Relaxed structures: P63/mmc La(0001) on Pnnm Bi2O2S(110)

4 cells of La(0001) on 1 of Bi2O2S(110), with [11-20] along [001]; the film is strained by +2.3% and −3.5% in the plane and +0.7% along its normal. The learned potential PET-MAD placed the film on the substrate, for up to three pairs of terminations. DFT then relaxed up to 6 Å on each side of the interface, with the rest of the substrate held and the rest of the film rigid, and the same atoms of each slab alone.

The interface (24 Bi, 16 La, 24 O and 12 S atoms), relaxed in r2SCAN+rVV10:
76
Lattice="3.8356 0 0 0 12.5341 0 0 0 46.08" pbc="T T F"
Bi 3.686 1.405 7.038
O 1.915 2.753 7.116
Bi 1.888 7.724 7.328
O 3.83 8.953 7.519
S 1.978 12.228 8.255
S 0.011 5.869 8.377
O 3.829 2.366 8.963
Bi 1.893 3.642 9.076
O 1.914 8.573 9.311
Bi 3.821 9.74 9.589
Bi 3.814 0.638 10.525
O 1.919 1.939 10.854
Bi 1.913 6.81 10.979
O 3.833 8.129 11.197
S 0 4.781 11.951
S 1.918 11.048 11.951
O 0 1.408 12.656
Bi 1.918 2.656 12.965
O 1.918 7.537 13.081
Bi 0 8.729 13.563
Bi 0 12.172 14.02
O 1.918 0.83 14.503
Bi 1.918 5.71 14.618
O 0 6.959 14.928
S 0 3.586 15.632
S 1.918 9.853 15.632
O 0 0.213 16.337
Bi 1.918 1.461 16.647
O 1.918 6.342 16.762
Bi 0 7.534 17.245
Bi 0 10.976 17.701
O 1.918 12.168 18.184
Bi 1.918 4.515 18.299
O 0 5.763 18.609
S 0 2.39 19.314
S 1.918 8.658 19.314
O 0 11.552 20.018
Bi 1.918 0.266 20.328
O 1.918 5.146 20.444
Bi 0 6.338 20.926
Bi 0 9.781 21.383
O 1.918 10.973 21.865
Bi 1.918 3.32 21.981
O 0 4.568 22.29
S 3.833 1.252 22.972
S 1.918 7.332 23.053
O 3.83 10.435 23.774
Bi 1.913 11.679 23.961
O 1.926 4.107 24.111
Bi 0.006 5.364 24.366
Bi 3.824 8.973 25.499
O 1.908 9.976 25.514
O 3.835 3.581 25.763
Bi 1.921 2.587 25.867
O 3.816 10.214 27.366
O 1.935 3.922 27.626
Bi 1.873 11.62 27.637
Bi 0.049 5.383 27.842
S 1.923 7.512 28.209
S 3.834 1.224 28.257
La 3.812 9.251 29.522
La 1.938 2.914 29.741
La 1.915 6.223 30.825
La 0.066 12.414 30.782
La 3.052 8.164 33.137
La 2.915 1.878 33.192
La 0.842 4.804 33.31
La 1.196 11.048 33.25
La 1.045 2.339 36.274
La 2.963 5.473 36.274
La 1.045 8.606 36.274
La 2.963 11.74 36.274
La 1.039 0.315 39.047
La 2.956 3.449 39.047
La 1.039 6.582 39.047
La 2.956 9.716 39.047

The slab of Pnnm Bi2O2S(110) alone (24 Bi, 24 O and 12 S atoms), relaxed in r2SCAN+rVV10:
60
Lattice="3.8356 0 0 0 12.5341 0 0 0 34.56" pbc="T T F"
Bi 3.686 1.405 6.841
O 1.915 2.753 6.918
Bi 1.888 7.724 7.13
O 3.83 8.953 7.321
S 1.978 12.228 8.057
S 0.011 5.869 8.179
O 3.829 2.366 8.765
Bi 1.893 3.642 8.879
O 1.914 8.573 9.113
Bi 3.821 9.74 9.391
Bi 3.814 0.638 10.327
O 1.919 1.939 10.656
Bi 1.913 6.81 10.781
O 3.833 8.129 11
S 0 4.781 11.753
S 1.918 11.048 11.753
O 0 1.408 12.458
Bi 1.918 2.656 12.768
O 1.918 7.537 12.883
Bi 0 8.729 13.366
Bi 0 12.172 13.822
O 1.918 0.83 14.305
Bi 1.918 5.71 14.42
O 0 6.959 14.73
S 0 3.586 15.435
S 1.918 9.853 15.435
O 0 0.213 16.139
Bi 1.918 1.461 16.449
O 1.918 6.342 16.564
Bi 0 7.534 17.047
Bi 0 10.976 17.504
O 1.918 12.168 17.986
Bi 1.918 4.515 18.102
O 0 5.763 18.411
S 0 2.39 19.116
S 1.918 8.658 19.116
O 0 11.552 19.821
Bi 1.918 0.266 20.13
O 1.918 5.146 20.246
Bi 0 6.338 20.728
Bi 0 9.781 21.185
O 1.918 10.973 21.668
Bi 1.918 3.32 21.783
O 0 4.568 22.093
S 0.006 1.186 22.7
S 1.933 7.329 22.832
O 0.003 10.388 23.561
Bi 1.912 11.708 23.756
O 1.918 4.018 23.906
Bi 3.798 5.345 24.202
Bi 3.83 8.797 25.198
O 1.921 9.947 25.449
Bi 1.899 2.375 25.686
O 3.835 3.602 25.807
S 0.021 0.076 26.399
S 1.949 6.265 26.555
O 0.004 9.562 27.243
Bi 1.889 10.808 27.433
O 1.923 3.233 27.641
Bi 3.741 4.586 27.727

The strained slab of P63/mmc La(0001) alone (16 La atoms), relaxed in r2SCAN+rVV10:
16
Lattice="3.8356 0 0 0 12.5341 0 0 0 22.4" pbc="T T F"
La 1.146 0.218 6.602
La 1.148 6.486 6.599
La 3.082 3.383 6.662
La 3.077 9.65 6.662
La 3.056 1.033 9.454
La 1.153 4.203 9.477
La 3.061 7.299 9.452
La 1.15 10.468 9.477
La 1.185 0.303 12.758
La 3.102 3.436 12.758
La 1.185 6.57 12.758
La 3.102 9.703 12.758
La 3.096 1.412 15.53
La 1.178 4.546 15.53
La 3.096 7.679 15.53
La 1.178 10.813 15.53
